Relaxed structures: CsBe4As3

In CsBe4As3, every Cs atom was replaced by Na, K or Rb. Each began in the structure of CsBe4As3, and the atoms and the lattice relaxed within its symmetry.

CsBe4As3 (P4/mmm), relaxed in HSE06 (VASP):
{"group": "P4/mmm", "cell": {"a": 3.794, "c": 10.401}, "sites": [["As", "1b", 0, 0, 0.5], ["As", "2h", 0.5, 0.5, 0.243], ["Be", "4i", 0, 0.5, 0.3597], ["Cs", "1a", 0, 0, 0]]}

CsBe4As3 (P4/mmm), relaxed in PBEsol (GPAW):
{"group": "P4/mmm", "cell": {"a": 3.787, "c": 10.251}, "sites": [["As", "1b", 0, 0, 0.5], ["As", "2h", 0.5, 0.5, 0.2375], ["Be", "4i", 0, 0.5, 0.3577], ["Cs", "1a", 0, 0, 0]]}

CsBe4As3 (P4/mmm), relaxed in AM05 (VASP):
{"group": "P4/mmm", "cell": {"a": 3.786, "c": 10.324}, "sites": [["As", "1b", 0, 0, 0.5], ["As", "2h", 0.5, 0.5, 0.2402], ["Be", "4i", 0, 0.5, 0.3593], ["Cs", "1a", 0, 0, 0]]}

CsBe4As3 (P4/mmm), relaxed in BEEF-vdW (VASP):
{"group": "P4/mmm", "cell": {"a": 3.826, "c": 10.512}, "sites": [["As", "1b", 0, 0, 0.5], ["As", "2h", 0.5, 0.5, 0.2432], ["Be", "4i", 0, 0.5, 0.3602], ["Cs", "1a", 0, 0, 0]]}

NaBe4As3 (P4/mmm), relaxed in HSE06 (VASP):
{"group": "P4/mmm", "cell": {"a": 3.711, "c": 9.46}, "sites": [["As", "1b", 0, 0, 0.5], ["As", "2h", 0.5, 0.5, 0.2114], ["Be", "4i", 0, 0.5, 0.3443], ["Na", "1a", 0, 0, 0]]}

NaBe4As3 (P4/mmm), relaxed in PBEsol (GPAW):
{"group": "P4/mmm", "cell": {"a": 3.71, "c": 9.39}, "sites": [["As", "1b", 0, 0, 0.5], ["As", "2h", 0.5, 0.5, 0.2071], ["Be", "4i", 0, 0.5, 0.3429], ["Na", "1a", 0, 0, 0]]}

NaBe4As3 (P4/mmm), relaxed in AM05 (VASP):
{"group": "P4/mmm", "cell": {"a": 3.705, "c": 9.438}, "sites": [["As", "1b", 0, 0, 0.5], ["As", "2h", 0.5, 0.5, 0.2094], ["Be", "4i", 0, 0.5, 0.3443], ["Na", "1a", 0, 0, 0]]}

NaBe4As3 (P4/mmm), relaxed in BEEF-vdW (VASP):
{"group": "P4/mmm", "cell": {"a": 3.728, "c": 9.515}, "sites": [["As", "1b", 0, 0, 0.5], ["As", "2h", 0.5, 0.5, 0.2087], ["Be", "4i", 0, 0.5, 0.3435], ["Na", "1a", 0, 0, 0]]}

KBe4As3 (P4/mmm), relaxed in HSE06 (VASP):
{"group": "P4/mmm", "cell": {"a": 3.752, "c": 9.869}, "sites": [["As", "1b", 0, 0, 0.5], ["As", "2h", 0.5, 0.5, 0.2263], ["Be", "4i", 0, 0.5, 0.3514], ["K", "1a", 0, 0, 0]]}

KBe4As3 (P4/mmm), relaxed in PBEsol (GPAW):
{"group": "P4/mmm", "cell": {"a": 3.747, "c": 9.742}, "sites": [["As", "1b", 0, 0, 0.5], ["As", "2h", 0.5, 0.5, 0.2211], ["Be", "4i", 0, 0.5, 0.3495], ["K", "1a", 0, 0, 0]]}

KBe4As3 (P4/mmm), relaxed in AM05 (VASP):
{"group": "P4/mmm", "cell": {"a": 3.745, "c": 9.824}, "sites": [["As", "1b", 0, 0, 0.5], ["As", "2h", 0.5, 0.5, 0.2242], ["Be", "4i", 0, 0.5, 0.3513], ["K", "1a", 0, 0, 0]]}

KBe4As3 (P4/mmm), relaxed in BEEF-vdW (VASP):
{"group": "P4/mmm", "cell": {"a": 3.779, "c": 9.976}, "sites": [["As", "1b", 0, 0, 0.5], ["As", "2h", 0.5, 0.5, 0.2263], ["Be", "4i", 0, 0.5, 0.3518], ["K", "1a", 0, 0, 0]]}

RbBe4As3 (P4/mmm), relaxed in HSE06 (VASP):
{"group": "P4/mmm", "cell": {"a": 3.77, "c": 10.102}, "sites": [["As", "1b", 0, 0, 0.5], ["As", "2h", 0.5, 0.5, 0.2339], ["Be", "4i", 0, 0.5, 0.3552], ["Rb", "1a", 0, 0, 0]]}

RbBe4As3 (P4/mmm), relaxed in PBEsol (GPAW):
{"group": "P4/mmm", "cell": {"a": 3.766, "c": 9.972}, "sites": [["As", "1b", 0, 0, 0.5], ["As", "2h", 0.5, 0.5, 0.2288], ["Be", "4i", 0, 0.5, 0.3533], ["Rb", "1a", 0, 0, 0]]}

RbBe4As3 (P4/mmm), relaxed in AM05 (VASP):
{"group": "P4/mmm", "cell": {"a": 3.763, "c": 10.048}, "sites": [["As", "1b", 0, 0, 0.5], ["As", "2h", 0.5, 0.5, 0.2316], ["Be", "4i", 0, 0.5, 0.355], ["Rb", "1a", 0, 0, 0]]}

RbBe4As3 (P4/mmm), relaxed in BEEF-vdW (VASP):
{"group": "P4/mmm", "cell": {"a": 3.8, "c": 10.232}, "sites": [["As", "1b", 0, 0, 0.5], ["As", "2h", 0.5, 0.5, 0.2346], ["Be", "4i", 0, 0.5, 0.3559], ["Rb", "1a", 0, 0, 0]]}

RbBe4As3 (P4/mmm), held on the lattice of CsBe4As3, relaxed in HSE06 (VASP):
{"group": "P4/mmm", "cell": {"a": 3.794, "c": 10.401}, "sites": [["As", "1b", 0, 0, 0.5], ["As", "2h", 0.5, 0.5, 0.2398], ["Be", "4i", 0, 0.5, 0.3578], ["Rb", "1a", 0, 0, 0]]}

RbBe4As3 (P4/mmm), held on the lattice of CsBe4As3, relaxed in PBEsol (GPAW):
{"group": "P4/mmm", "cell": {"a": 3.787, "c": 10.251}, "sites": [["As", "1b", 0, 0, 0.5], ["As", "2h", 0.5, 0.5, 0.2344], ["Be", "4i", 0, 0.5, 0.3558], ["Rb", "1a", 0, 0, 0]]}

RbBe4As3 (P4/mmm), held on the lattice of CsBe4As3, relaxed in r2SCAN (VASP):
{"group": "P4/mmm", "cell": {"a": 3.812, "c": 10.408}, "sites": [["As", "1b", 0, 0, 0.5], ["As", "2h", 0.5, 0.5, 0.2392], ["Be", "4i", 0, 0.5, 0.357], ["Rb", "1a", 0, 0, 0]]}

RbBe4As3 (P4/mmm), held on the lattice of CsBe4As3, relaxed in AM05 (VASP):
{"group": "P4/mmm", "cell": {"a": 3.786, "c": 10.324}, "sites": [["As", "1b", 0, 0, 0.5], ["As", "2h", 0.5, 0.5, 0.2372], ["Be", "4i", 0, 0.5, 0.3575], ["Rb", "1a", 0, 0, 0]]}

RbBe4As3 (P4/mmm), held on the lattice of CsBe4As3, relaxed in BEEF-vdW (VASP):
{"group": "P4/mmm", "cell": {"a": 3.826, "c": 10.513}, "sites": [["As", "1b", 0, 0, 0.5], ["As", "2h", 0.5, 0.5, 0.2401], ["Be", "4i", 0, 0.5, 0.3583], ["Rb", "1a", 0, 0, 0]]}
